Relaxed structures from a DFT study of these cases:
- tricarbonyl(trimethylenemethane)ruthenium adsorbed on a full inhibitor layer of HCOOH (bound by HCOOH + NH2* → CHO2* + NH3; 4.3 per nm²) on amorphous Si3N4 with 4.3 NH2 and 4.3 NH per nm²
- the reaction N-H* + Ru(tmm)(CO)3 → N-Ru(CO)3(tmm·H)* (Ru(tmm)(CO)3 = tricarbonyl(trimethylenemethane)ruthenium) at a full inhibitor layer of HCOOH (bound by HCOOH + NH2* → CHO2* + NH3; 4.3 per nm²) on amorphous Si3N4 with 4.3 NH2 and 4.3 NH per nm²
- the reaction Ru(tmm)(CO)3 → Ru(tmm)(CO)2* + CO (Ru(tmm)(CO)3 = tricarbonyl(trimethylenemethane)ruthenium) at a full inhibitor layer of HCOOH (bound by HCOOH + NH2* → CHO2* + NH3; 4.3 per nm²) on amorphous Si3N4 with 4.3 NH2 and 4.3 NH per nm²
- the reaction [CHO2]* + Ru(tmm)(CO)3 → [CHO2]Ru(tmm)(CO)2* + CO (Ru(tmm)(CO)3 = tricarbonyl(trimethylenemethane)ruthenium) at a full inhibitor layer of HCOOH (bound by HCOOH + NH2* → CHO2* + NH3; 4.3 per nm²) on amorphous Si3N4 with 4.3 NH2 and 4.3 NH per nm²
- tricarbonyl(trimethylenemethane)ruthenium adsorbed on a full inhibitor layer of HCOOH (bound by HCOOH + NH2* → CHO2* + NH3; 4.3 per nm²), less one molecule per cell, on amorphous Si3N4 with 4.3 NH2 and 4.3 NH per nm²
- the reaction N-H* + Ru(tmm)(CO)3 → N-Ru(CO)3(tmm·H)* (Ru(tmm)(CO)3 = tricarbonyl(trimethylenemethane)ruthenium) at a full inhibitor layer of HCOOH (bound by HCOOH + NH2* → CHO2* + NH3; 4.3 per nm²), less one molecule per cell, on amorphous Si3N4 with 4.3 NH2 and 4.3 NH per nm²
- the reaction [CHO2]* + Ru(tmm)(CO)3 → [CHO2]Ru(tmm)(CO)2* + CO (Ru(tmm)(CO)3 = tricarbonyl(trimethylenemethane)ruthenium) at a full inhibitor layer of HCOOH (bound by HCOOH + NH2* → CHO2* + NH3; 4.3 per nm²), less one molecule per cell, on amorphous Si3N4 with 4.3 NH2 and 4.3 NH per nm²
- the reaction Ru(tmm)(CO)3 → Ru(tmm)(CO)2* + CO (Ru(tmm)(CO)3 = tricarbonyl(trimethylenemethane)ruthenium) at a full inhibitor layer of HCOOH (bound by HCOOH + NH2* → CHO2* + NH3; 4.3 per nm²), less one molecule per cell, on amorphous Si3N4 with 4.3 NH2 and 4.3 NH per nm²

They can include metastable forms and reference structures, such as a clean host or a free molecule. Learned potentials proposed many of the starting structures, and made any amorphous part.

A slab (C12H29N41O13RuSi31), relaxed in r2SCAN+rVV10 with the first 39 atoms held:
127
Lattice="10.7284 0 0 0.5929 10.8538 0 0 0 27.5" pbc="T T F"
H 2.188 4.547 6
H 5.754 2.33 6.18
H 10.494 4.261 6.169
H 3.997 7.335 6.398
H 6.981 8.052 6.417
H 3.483 2.948 6.589
H 6.258 10.457 6.727
H 5.228 4.859 6.786
Si 1.007 4.577 6.898
H 1.956 8.568 7.009
H 10.335 1.802 7.178
N 3.734 6.919 7.282
Si 5.192 1.868 7.478
N 3.711 2.662 7.536
N 8.811 6.255 7.483
H 2.967 10.382 7.474
N 5.474 0.144 7.553
H 8.732 0.884 7.605
H 11.187 8.916 7.608
N 0.959 6.191 7.706
Si 7.428 7.49 7.714
N 8.138 0.096 7.828
Si 4.791 5.75 7.882
Si 2.231 7.385 7.867
N 10.335 8.554 8.019
N 1.193 3.546 8.275
Si 10.277 6.88 8.401
N 3.258 10.443 8.433
Si 10.619 2.415 8.501
N 6.178 6.616 8.522
Si 6.697 0.455 8.707
N 6.376 2.136 8.839
Si 2.889 3.427 8.774
Si 9.291 9.658 8.783
Si 8.696 4.95 8.914
N 7.897 8.588 8.904
N 9.094 3.269 8.985
N 3.942 4.813 9.137
N 2.371 7.853 9.543
Si 2.257 0.793 9.613
N 0.534 1.137 9.576
Si 3.478 9.263 9.64
Si 7.491 3.037 9.822
N 9.801 5.961 9.79
N 7.27 4.742 9.882
N 3.087 2.257 9.978
N 4.978 8.644 10.041
Si 6.639 8.915 10.04
Si 6.421 6.203 10.215
N 7.111 10.526 10.344
N 9.65 10.494 10.325
Si 3.924 5.107 10.826
N 3.408 10.564 10.808
Si 10.532 0.229 10.913
Si 1.941 7.096 11.119
N 7.074 7.579 11.073
N 5.011 6.301 11.245
N 2.286 5.356 11.252
N 7.774 2.471 11.442
Si 10.019 5.764 11.456
Si 8.43 10.311 11.523
Si 3.67 2.454 11.588
N 4.655 3.801 11.615
Si 4.67 7.95 11.65
N 0.958 9.659 11.658
N 10.498 4.115 11.829
N 11.088 7.06 11.781
N 4.739 1.259 12.169
Si 9.42 2.753 12.244
N 3.016 8.006 12.163
N 10.472 1.356 12.277
Si 1.439 4.239 12.289
Si 4.36 10.707 12.258
N 8.947 8.853 12.43
Si 6.437 1.74 12.476
N 2.211 2.707 12.51
N 8.686 5.991 12.512
Si 7.919 7.492 12.521
Si 10.644 8.568 12.54
H 4.882 4.102 12.561
N 5.269 9.281 12.621
N 7.382 0.394 12.881
Si 2.099 9.351 12.945
Si 1.29 1.411 13.175
N 2.326 0.007 13.311
H 8.701 5.386 13.324
H 5.553 9.16 13.586
H 7.773 10.705 13.71
O 6.233 2.798 13.78
O 8.996 3.163 13.805
O 1.402 4.894 13.854
O 7.046 7.558 13.954
N 0.869 8.763 13.982
O 3.632 5.207 14.056
H 6.605 5.552 14.205
C 2.515 5.213 14.51
H 8.99 1.316 14.678
O 0.744 1.848 14.702
C 6.566 6.534 14.703
C 5.696 2.307 14.921
C 8.849 2.379 14.893
H 3.591 7.996 14.965
O 5.509 1.138 15.121
H 3.682 9.78 15.169
H 2.28 5.493 15.541
O 9.674 5.688 15.456
H 5.467 3.113 15.626
C 10.209 6.687 15.587
O 8.58 10.107 15.625
C 1.445 2.408 15.699
O 2.627 2.612 15.692
C 3.631 8.823 15.68
C 9.526 9.47 15.685
O 6.135 6.711 15.802
O 8.575 2.828 15.968
Ru 11.021 8.364 16.052
H 4.557 8.686 16.246
H 1.897 10.798 16.319
H 0.772 2.658 16.532
C 2.501 8.778 16.657
H 2.783 6.69 16.929
C 1.689 9.916 16.908
C 2.183 7.541 17.226
C 10.318 8.173 17.784
H 1.31 10.105 17.906
H 1.765 7.47 18.221
O 9.857 8.079 18.825

A slab (C5H23N41O10Si31), relaxed in r2SCAN+rVV10 with the first 39 atoms held:
110
Lattice="10.7284 0 0 0.5929 10.8538 0 0 0 25" pbc="T T F"
H 2.188 4.547 6
H 5.754 2.33 6.18
H 10.494 4.261 6.169
H 3.997 7.335 6.398
H 6.981 8.052 6.418
H 3.483 2.948 6.589
H 6.258 10.457 6.727
H 5.228 4.859 6.786
Si 1.007 4.577 6.898
H 1.956 8.568 7.009
H 10.335 1.802 7.179
N 3.734 6.919 7.282
Si 5.192 1.868 7.478
N 3.711 2.662 7.536
N 8.811 6.255 7.483
H 2.967 10.382 7.474
N 5.474 0.144 7.553
H 8.732 0.884 7.606
H 11.187 8.916 7.608
N 0.959 6.191 7.706
Si 7.428 7.49 7.714
N 8.138 0.096 7.828
Si 4.791 5.75 7.882
Si 2.231 7.385 7.867
N 10.335 8.554 8.019
N 1.193 3.546 8.275
Si 10.277 6.88 8.401
N 3.258 10.443 8.433
Si 10.619 2.415 8.501
N 6.178 6.616 8.522
Si 6.697 0.455 8.707
N 6.376 2.136 8.839
Si 2.889 3.427 8.774
Si 9.291 9.658 8.783
Si 8.696 4.95 8.914
N 7.897 8.588 8.904
N 9.094 3.269 8.985
N 3.942 4.813 9.137
N 2.371 7.853 9.543
Si 2.264 0.796 9.614
N 0.542 1.145 9.573
Si 3.481 9.262 9.638
Si 7.495 3.034 9.825
N 9.801 5.958 9.788
N 7.268 4.74 9.879
N 3.09 2.26 9.984
N 4.979 8.646 10.037
Si 6.64 8.915 10.04
Si 6.417 6.196 10.216
N 7.107 10.529 10.342
N 9.646 10.53 10.312
Si 3.925 5.094 10.827
N 3.414 10.563 10.81
Si 10.527 0.258 10.902
Si 1.954 7.077 11.113
N 7.046 7.58 11.084
N 5.002 6.294 11.234
N 2.295 5.344 11.278
N 7.782 2.466 11.446
Si 10.025 5.751 11.453
Si 8.427 10.336 11.509
Si 3.673 2.454 11.598
N 4.659 3.8 11.624
Si 4.689 7.941 11.643
N 0.961 9.677 11.619
N 10.511 4.109 11.831
N 11.096 7.06 11.757
N 4.752 1.259 12.17
N 3.025 7.997 12.154
N 10.479 1.355 12.286
Si 9.429 2.757 12.267
Si 1.444 4.233 12.33
Si 4.38 10.705 12.256
N 8.948 8.864 12.355
Si 6.448 1.746 12.485
N 2.224 2.697 12.535
N 8.685 5.988 12.49
Si 7.937 7.498 12.504
Si 10.628 8.576 12.453
H 4.905 4.105 12.563
N 5.275 9.273 12.621
N 7.396 0.399 12.892
Si 2.129 9.364 12.864
Si 1.292 1.394 13.192
H 8.726 5.443 13.344
N 2.942 10.839 13.315
H 5.479 9.126 13.602
H 7.814 10.7 13.72
O 6.248 2.822 13.766
O 9 3.167 13.815
O 1.346 4.926 13.872
O 7.022 7.537 13.933
N 0.848 8.825 13.884
O 3.56 4.986 14.285
C 2.417 5.173 14.625
O 0.848 1.863 14.718
H 0.874 8.208 14.682
H 9.13 1.4 14.853
C 5.689 2.392 14.913
C 8.827 2.449 14.95
O 5.415 1.242 15.138
C 7.692 7.449 15.098
O 8.889 7.406 15.184
H 5.517 3.226 15.601
H 2.125 5.569 15.606
H 2.606 1.399 15.689
C 1.736 2.074 15.729
O 8.369 2.94 15.936
H 7.003 7.423 15.952
O 1.556 2.905 16.564

A slab (C12H29N41O13RuSi31), relaxed in r2SCAN+rVV10 with the first 39 atoms held:
127
Lattice="10.7284 0 0 0.5929 10.8538 0 0 0 27.5" pbc="T T F"
H 2.188 4.547 6
H 5.754 2.33 6.18
H 10.494 4.261 6.169
H 3.997 7.335 6.398
H 6.981 8.052 6.417
H 3.483 2.948 6.589
H 6.258 10.457 6.727
H 5.228 4.859 6.786
Si 1.007 4.577 6.898
H 1.956 8.568 7.009
H 10.335 1.802 7.178
N 3.734 6.919 7.282
Si 5.192 1.868 7.478
N 3.711 2.662 7.536
N 8.811 6.255 7.483
H 2.967 10.382 7.474
N 5.474 0.144 7.553
H 8.732 0.884 7.605
H 11.187 8.916 7.608
N 0.959 6.191 7.706
Si 7.428 7.49 7.714
N 8.138 0.096 7.828
Si 4.791 5.75 7.882
Si 2.231 7.385 7.867
N 10.335 8.554 8.019
N 1.193 3.546 8.275
Si 10.277 6.88 8.401
N 3.258 10.443 8.433
Si 10.619 2.415 8.501
N 6.178 6.616 8.522
Si 6.697 0.455 8.707
N 6.376 2.136 8.839
Si 2.889 3.427 8.774
Si 9.291 9.658 8.783
Si 8.696 4.95 8.914
N 7.897 8.588 8.904
N 9.094 3.269 8.985
N 3.942 4.813 9.137
N 2.371 7.853 9.543
Si 2.263 0.795 9.614
N 0.541 1.14 9.566
Si 3.483 9.262 9.639
Si 7.496 3.034 9.824
N 9.804 5.953 9.79
N 7.268 4.739 9.879
N 3.084 2.262 9.987
N 4.979 8.644 10.039
Si 6.64 8.912 10.04
Si 6.416 6.196 10.216
N 7.104 10.528 10.339
N 9.641 10.526 10.317
Si 3.92 5.102 10.824
N 3.417 10.564 10.81
Si 10.529 0.251 10.897
Si 1.949 7.084 11.114
N 7.055 7.576 11.077
N 5.001 6.298 11.235
N 2.289 5.349 11.277
N 7.794 2.464 11.444
Si 10.022 5.757 11.458
Si 8.418 10.339 11.514
Si 3.67 2.459 11.6
N 4.656 3.805 11.616
N 0.957 9.672 11.619
Si 4.688 7.945 11.652
N 11.092 7.064 11.761
N 10.506 4.116 11.859
N 4.753 1.265 12.164
Si 9.44 2.748 12.249
N 3.023 7.999 12.156
N 10.493 1.354 12.272
Si 1.448 4.243 12.34
Si 4.384 10.707 12.258
N 8.936 8.869 12.372
Si 6.437 1.762 12.484
N 2.227 2.708 12.544
H 4.905 4.125 12.548
N 8.686 5.992 12.498
Si 7.924 7.497 12.511
Si 10.619 8.58 12.459
N 5.277 9.277 12.622
N 7.37 0.404 12.896
Si 2.128 9.367 12.864
Si 1.302 1.398 13.197
N 2.942 10.843 13.311
H 8.747 5.472 13.365
H 5.512 9.152 13.602
O 6.311 2.879 13.726
H 7.765 10.677 13.703
O 9.021 3.053 13.848
O 1.365 4.941 13.882
O 6.962 7.478 13.898
N 0.845 8.834 13.887
O 3.587 5.052 14.242
H 9.208 1.13 14.548
C 2.449 5.226 14.604
O 0.807 1.845 14.712
H 0.877 8.23 14.695
C 8.866 2.136 14.792
C 5.552 2.781 14.839
O 4.815 1.869 15.088
C 7.568 7.384 15.095
O 8.762 7.392 15.241
H 5.702 3.658 15.477
O 6.504 9.935 15.544
H 2.174 5.636 15.585
H 2.65 1.835 15.661
C 1.616 2.19 15.759
O 8.339 2.412 15.852
H 6.837 7.29 15.905
O 3.431 8.72 15.981
C 7.231 10.624 16.145
H 10.47 0.053 16.412
C 3.286 9.774 16.357
H 10.073 9.355 16.492
O 1.188 2.82 16.676
C 10.261 10.348 16.882
Ru 7.81 0.712 17.226
C 6.46 1.691 18.121
H 10.261 1.74 18.242
C 9.939 10.625 18.246
H 8.491 9.001 18.32
C 9.493 1.115 18.683
O 5.632 2.23 18.707
C 8.709 10.001 18.679
H 9.157 1.379 19.677
H 8.337 10.229 19.67

A slab (C11H29N41O12RuSi31), relaxed in r2SCAN+rVV10 with the first 39 atoms held:
125
Lattice="10.7284 0 0 0.5929 10.8538 0 0 0 27.5" pbc="T T F"
H 2.188 4.547 6
H 5.754 2.33 6.18
H 10.494 4.261 6.169
H 3.997 7.335 6.398
H 6.981 8.052 6.417
H 3.483 2.948 6.589
H 6.258 10.457 6.727
H 5.228 4.859 6.786
Si 1.007 4.577 6.898
H 1.956 8.568 7.009
H 10.335 1.802 7.178
N 3.734 6.919 7.282
Si 5.192 1.868 7.478
N 3.711 2.662 7.536
N 8.811 6.255 7.483
H 2.967 10.382 7.474
N 5.474 0.144 7.553
H 8.732 0.884 7.605
H 11.187 8.916 7.608
N 0.959 6.191 7.706
Si 7.428 7.49 7.714
N 8.138 0.096 7.828
Si 4.791 5.75 7.882
Si 2.231 7.385 7.867
N 10.335 8.554 8.019
N 1.193 3.546 8.275
Si 10.277 6.88 8.401
N 3.258 10.443 8.433
Si 10.619 2.415 8.501
N 6.178 6.616 8.522
Si 6.697 0.455 8.707
N 6.376 2.136 8.839
Si 2.889 3.427 8.774
Si 9.291 9.658 8.783
Si 8.696 4.95 8.914
N 7.897 8.588 8.904
N 9.094 3.269 8.985
N 3.942 4.813 9.137
N 2.371 7.853 9.543
Si 2.264 0.795 9.614
N 0.541 1.14 9.567
Si 3.483 9.262 9.639
Si 7.496 3.034 9.824
N 9.804 5.954 9.79
N 7.268 4.739 9.878
N 3.085 2.262 9.986
N 4.979 8.644 10.038
Si 6.64 8.913 10.04
Si 6.416 6.196 10.216
N 7.104 10.528 10.339
N 9.642 10.526 10.317
Si 3.92 5.102 10.824
N 3.416 10.564 10.811
Si 10.53 0.249 10.897
Si 1.949 7.085 11.115
N 7.055 7.576 11.077
N 5.001 6.298 11.235
N 2.289 5.349 11.278
N 7.794 2.464 11.443
Si 10.022 5.757 11.457
Si 8.418 10.339 11.513
Si 3.671 2.458 11.599
N 4.656 3.805 11.616
N 0.958 9.671 11.619
Si 4.688 7.945 11.651
N 11.092 7.064 11.763
N 10.506 4.115 11.856
N 4.754 1.264 12.163
Si 9.44 2.747 12.247
N 3.023 8 12.157
N 10.492 1.354 12.272
Si 1.447 4.24 12.338
Si 4.384 10.706 12.259
N 8.936 8.868 12.371
Si 6.437 1.761 12.484
N 2.226 2.705 12.541
H 4.903 4.125 12.548
N 8.685 5.991 12.497
Si 7.925 7.497 12.51
Si 10.62 8.58 12.461
N 5.279 9.277 12.62
N 7.372 0.404 12.895
Si 2.128 9.368 12.867
Si 1.303 1.396 13.195
N 2.944 10.842 13.314
H 8.745 5.47 13.364
H 5.519 9.155 13.599
O 6.311 2.877 13.726
H 7.769 10.679 13.703
O 9.022 3.056 13.846
O 1.36 4.928 13.884
O 6.968 7.479 13.9
N 0.844 8.837 13.889
O 3.581 5.048 14.246
H 9.204 1.136 14.555
C 2.441 5.201 14.613
O 0.809 1.845 14.71
H 0.867 8.248 14.708
C 8.861 2.143 14.793
C 5.542 2.794 14.834
O 4.783 1.899 15.076
C 7.581 7.393 15.094
O 8.776 7.403 15.234
H 5.709 3.666 15.475
O 6.49 9.947 15.524
H 2.163 5.583 15.604
H 2.61 1.641 15.71
C 1.611 2.09 15.787
O 8.33 2.426 15.85
H 6.855 7.305 15.91
C 7.203 10.643 16.131
H 10.431 0.048 16.451
H 10.019 9.361 16.529
O 1.216 2.737 16.709
C 10.209 10.356 16.914
Ru 7.766 0.737 17.224
C 6.404 1.725 18.09
H 10.212 1.752 18.268
H 8.409 9.034 18.339
C 9.873 10.645 18.272
C 9.434 1.136 18.703
O 5.564 2.269 18.655
C 8.632 10.035 18.693
H 9.087 1.409 19.691
H 8.248 10.273 19.677

A slab (C11H30N42O11RuSi31), relaxed in r2SCAN+rVV10 with the first 39 atoms held:
126
Lattice="10.7284 0 0 0.5929 10.8538 0 0 0 27.5" pbc="T T F"
H 2.188 4.547 6
H 5.754 2.33 6.18
H 10.494 4.261 6.169
H 3.997 7.335 6.398
H 6.981 8.052 6.417
H 3.483 2.948 6.589
H 6.258 10.457 6.727
H 5.228 4.859 6.786
Si 1.007 4.577 6.898
H 1.956 8.568 7.009
H 10.335 1.802 7.178
N 3.734 6.919 7.282
Si 5.192 1.868 7.478
N 3.711 2.662 7.536
N 8.811 6.255 7.483
H 2.967 10.382 7.474
N 5.474 0.144 7.553
H 8.732 0.884 7.605
H 11.187 8.916 7.608
N 0.959 6.191 7.706
Si 7.428 7.49 7.714
N 8.138 0.096 7.828
Si 4.791 5.75 7.882
Si 2.231 7.385 7.867
N 10.335 8.554 8.019
N 1.193 3.546 8.275
Si 10.277 6.88 8.401
N 3.258 10.443 8.433
Si 10.619 2.415 8.501
N 6.178 6.616 8.522
Si 6.697 0.455 8.707
N 6.376 2.136 8.839
Si 2.889 3.427 8.774
Si 9.291 9.658 8.783
Si 8.696 4.95 8.914
N 7.897 8.588 8.904
N 9.094 3.269 8.985
N 3.942 4.813 9.137
N 2.371 7.853 9.543
Si 2.261 0.796 9.616
N 0.537 1.141 9.571
Si 3.482 9.263 9.635
Si 7.496 3.031 9.842
N 9.803 5.956 9.791
N 7.27 4.739 9.882
N 3.088 2.256 9.987
N 4.976 8.638 10.027
Si 6.636 8.913 10.033
Si 6.418 6.195 10.211
N 7.097 10.526 10.338
N 9.638 10.516 10.321
Si 3.926 5.099 10.827
N 3.415 10.562 10.812
Si 10.519 0.262 10.903
Si 1.951 7.077 11.105
N 7.061 7.576 11.065
N 5.009 6.296 11.241
N 2.291 5.348 11.267
N 7.805 2.482 11.47
Si 10.024 5.749 11.459
Si 8.41 10.334 11.511
Si 3.685 2.45 11.602
N 4.66 3.797 11.589
Si 4.683 7.944 11.635
N 0.947 9.682 11.626
N 10.514 4.113 11.849
N 11.095 7.06 11.756
N 3.02 7.999 12.146
N 4.75 1.264 12.226
N 10.493 1.357 12.285
Si 9.434 2.751 12.269
Si 1.451 4.236 12.32
Si 4.381 10.712 12.26
Si 10.623 8.571 12.448
N 8.935 8.856 12.395
N 2.226 2.705 12.53
H 5.017 4.051 12.508
N 8.702 5.999 12.514
Si 7.922 7.484 12.499
Si 6.457 1.792 12.583
N 5.269 9.276 12.604
Si 2.129 9.367 12.85
N 7.394 0.396 12.884
Si 1.311 1.399 13.189
H 8.649 5.424 13.348
N 2.936 10.836 13.315
H 5.573 9.154 13.56
H 7.846 10.687 13.71
O 9.039 3.121 13.85
N 6.181 2.819 13.894
O 1.394 4.911 13.881
O 6.96 7.556 13.886
N 0.861 8.801 13.887
O 3.603 5.311 14.147
H 6.799 3.525 14.26
H 5.314 2.757 14.409
C 2.469 5.309 14.555
H 0.973 8.089 14.593
H 8.987 1.27 14.73
O 0.793 1.803 14.726
C 6.582 6.606 14.757
O 7.086 5.525 14.879
C 8.961 2.343 14.956
O 9.88 6.74 15.43
H 5.742 6.96 15.37
H 2.186 5.652 15.562
O 6.597 10.172 15.577
C 1.565 2.244 15.73
O 2.752 2.416 15.67
O 8.861 2.811 16.051
C 9.406 7.537 16.104
C 7.409 9.664 16.212
H 0.947 2.438 16.617
O 10.947 10.819 17.139
C 10.084 10.072 17.188
Ru 8.665 8.786 17.341
H 7.402 6.338 18.082
H 6.167 7.696 18.196
C 7.2 7.381 18.291
H 9.677 6.677 18.976
C 9.426 7.715 19.156
C 8.046 8.09 19.2
H 6.788 9.861 19.206
C 7.805 9.497 19.285
H 10.141 8.289 19.733
H 8.486 10.112 19.86

A slab (C11H30N42O11RuSi31), relaxed in r2SCAN+rVV10 with the first 39 atoms held:
126
Lattice="10.7284 0 0 0.5929 10.8538 0 0 0 27.5" pbc="T T F"
H 2.188 4.547 6
H 5.754 2.33 6.18
H 10.494 4.261 6.169
H 3.997 7.335 6.398
H 6.981 8.052 6.417
H 3.483 2.948 6.589
H 6.258 10.457 6.727
H 5.228 4.859 6.786
Si 1.007 4.577 6.898
H 1.956 8.568 7.009
H 10.335 1.802 7.178
N 3.734 6.919 7.282
Si 5.192 1.868 7.478
N 3.711 2.662 7.536
N 8.811 6.255 7.483
H 2.967 10.382 7.474
N 5.474 0.144 7.553
H 8.732 0.884 7.605
H 11.187 8.916 7.608
N 0.959 6.191 7.706
Si 7.428 7.49 7.714
N 8.138 0.096 7.828
Si 4.791 5.75 7.882
Si 2.231 7.385 7.867
N 10.335 8.554 8.019
N 1.193 3.546 8.275
Si 10.277 6.88 8.401
N 3.258 10.443 8.433
Si 10.619 2.415 8.501
N 6.178 6.616 8.522
Si 6.697 0.455 8.707
N 6.376 2.136 8.839
Si 2.889 3.427 8.774
Si 9.291 9.658 8.783
Si 8.696 4.95 8.914
N 7.897 8.588 8.904
N 9.094 3.269 8.985
N 3.942 4.813 9.137
N 2.371 7.853 9.543
Si 2.262 0.796 9.616
N 0.538 1.142 9.572
Si 3.482 9.263 9.635
Si 7.495 3.032 9.842
N 9.8 5.956 9.791
N 7.27 4.74 9.883
N 3.09 2.255 9.985
N 4.977 8.638 10.028
Si 6.637 8.913 10.035
Si 6.418 6.195 10.212
N 7.096 10.527 10.338
N 9.638 10.519 10.321
Si 3.927 5.095 10.827
N 3.415 10.562 10.812
Si 10.518 0.264 10.903
Si 1.954 7.071 11.101
N 7.059 7.576 11.071
N 5.008 6.294 11.238
N 2.291 5.343 11.263
N 7.802 2.486 11.47
Si 10.025 5.749 11.459
Si 8.408 10.338 11.511
Si 3.684 2.448 11.602
N 4.661 3.793 11.59
Si 4.683 7.94 11.634
N 0.948 9.684 11.627
N 11.098 7.059 11.745
N 10.514 4.113 11.848
N 3.02 7.994 12.145
N 4.746 1.264 12.232
N 10.49 1.356 12.287
Si 9.432 2.753 12.27
Si 1.452 4.233 12.32
Si 4.377 10.71 12.262
Si 10.623 8.567 12.435
N 8.937 8.861 12.388
N 2.222 2.699 12.527
H 5.009 4.053 12.511
N 8.716 6.012 12.528
Si 7.923 7.49 12.506
Si 6.454 1.798 12.586
N 5.266 9.273 12.605
N 7.382 0.397 12.882
Si 2.126 9.357 12.852
Si 1.308 1.395 13.188
N 2.931 10.827 13.318
H 8.654 5.434 13.361
H 5.572 9.133 13.558
H 7.899 10.724 13.741
O 9.037 3.123 13.848
N 6.183 2.821 13.902
O 1.41 4.908 13.877
O 6.972 7.572 13.899
N 0.853 8.779 13.884
O 3.625 5.281 14.122
H 6.811 3.514 14.277
H 5.311 2.773 14.409
C 2.496 5.29 14.546
H 0.962 8.044 14.569
H 9.002 1.269 14.728
O 0.799 1.795 14.73
C 6.68 6.634 14.819
O 7.221 5.57 14.933
C 8.969 2.34 14.956
H 8.892 9.537 15.028
H 5.869 6.978 15.474
O 2.782 2.374 15.645
H 2.228 5.63 15.557
C 1.594 2.226 15.724
O 10.321 6.364 15.898
C 8.371 9.786 15.947
H 7.296 9.917 15.885
O 8.87 2.805 16.051
H 11.016 9.948 16.133
H 0.992 2.434 16.62
C 9.829 7.134 16.59
C 9.091 10.485 16.971
C 10.477 10.153 17.051
Ru 9.049 8.516 17.65
H 11.054 10.543 17.882
C 7.386 7.647 18.017
O 6.364 7.172 18.216
C 8.407 10.596 18.218
H 7.334 10.74 18.211
H 8.344 0.152 19.067
C 9.903 8.063 19.302
O 10.429 7.834 20.29

A slab (C11H30N42O11RuSi31), relaxed in r2SCAN+rVV10 with the first 39 atoms held:
126
Lattice="10.7284 0 0 0.5929 10.8538 0 0 0 27.5" pbc="T T F"
H 2.188 4.547 6
H 5.754 2.33 6.18
H 10.494 4.261 6.169
H 3.997 7.335 6.398
H 6.981 8.052 6.417
H 3.483 2.948 6.589
H 6.258 10.457 6.727
H 5.228 4.859 6.786
Si 1.007 4.577 6.898
H 1.956 8.568 7.009
H 10.335 1.802 7.178
N 3.734 6.919 7.282
Si 5.192 1.868 7.478
N 3.711 2.662 7.536
N 8.811 6.255 7.483
H 2.967 10.382 7.474
N 5.474 0.144 7.553
H 8.732 0.884 7.605
H 11.187 8.916 7.608
N 0.959 6.191 7.706
Si 7.428 7.49 7.714
N 8.138 0.096 7.828
Si 4.791 5.75 7.882
Si 2.231 7.385 7.867
N 10.335 8.554 8.019
N 1.193 3.546 8.275
Si 10.277 6.88 8.401
N 3.258 10.443 8.433
Si 10.619 2.415 8.501
N 6.178 6.616 8.522
Si 6.697 0.455 8.707
N 6.376 2.136 8.839
Si 2.889 3.427 8.774
Si 9.291 9.658 8.783
Si 8.696 4.95 8.914
N 7.897 8.588 8.904
N 9.094 3.269 8.985
N 3.942 4.813 9.137
N 2.371 7.853 9.543
Si 2.262 0.796 9.615
N 0.538 1.142 9.573
Si 3.483 9.263 9.638
Si 7.495 3.032 9.84
N 9.802 5.954 9.791
N 7.27 4.74 9.881
N 3.092 2.254 9.982
N 4.978 8.643 10.038
Si 6.639 8.911 10.037
Si 6.415 6.193 10.212
N 7.099 10.526 10.34
N 9.64 10.52 10.322
Si 3.925 5.099 10.826
N 3.415 10.564 10.812
Si 10.523 0.258 10.904
Si 1.95 7.078 11.107
N 7.062 7.571 11.068
N 5.004 6.298 11.234
N 2.288 5.348 11.264
N 7.805 2.482 11.466
Si 10.023 5.753 11.457
Si 8.411 10.34 11.513
Si 3.688 2.452 11.595
N 4.665 3.796 11.58
Si 4.682 7.94 11.644
N 0.95 9.678 11.626
N 11.094 7.061 11.758
N 10.509 4.117 11.866
N 4.749 1.266 12.224
N 3.018 7.998 12.152
N 10.499 1.356 12.291
Si 9.435 2.748 12.261
Si 1.454 4.24 12.325
Si 4.381 10.71 12.259
N 8.935 8.863 12.39
N 2.228 2.707 12.518
H 5.022 4.051 12.499
N 8.694 5.995 12.513
Si 7.922 7.493 12.501
Si 10.62 8.574 12.451
Si 6.454 1.792 12.578
N 5.272 9.274 12.614
N 7.39 0.4 12.887
Si 2.123 9.362 12.86
Si 1.322 1.402 13.185
N 2.937 10.832 13.318
H 8.814 5.525 13.405
H 5.502 9.125 13.589
H 7.871 10.703 13.727
N 6.165 2.848 13.871
O 9.016 3.065 13.857
O 1.405 4.922 13.881
O 6.913 7.483 13.864
N 0.847 8.807 13.891
O 3.627 5.264 14.109
H 6.864 3.407 14.328
H 5.317 2.755 14.412
C 2.503 5.309 14.537
H 9.166 1.17 14.629
H 0.924 8.128 14.634
O 0.852 1.857 14.732
C 8.962 2.212 14.902
C 7.31 7.081 15.075
O 8.445 6.825 15.378
H 2.242 5.686 15.536
O 2.895 2.368 15.557
C 1.701 2.318 15.666
O 7.762 9.999 15.728
H 6.457 7.016 15.765
O 8.694 2.589 16.008
H 1.142 2.652 16.551
C 8.496 9.774 16.584
O 0.519 7.135 16.774
H 10.236 0.898 16.889
C 10.617 7.971 17.24
H 1.46 10.581 17.327
C 10.618 0.135 17.554
Ru 9.676 9.432 18.031
H 8.412 1.32 18.424
C 10.156 0.131 18.908
C 8.799 0.547 19.075
C 8.435 8.392 19.054
H 1.394 9.418 19.515
O 7.701 7.783 19.685
C 11.143 9.847 19.681
H 8.344 0.457 20.054
H 10.729 9.723 20.674
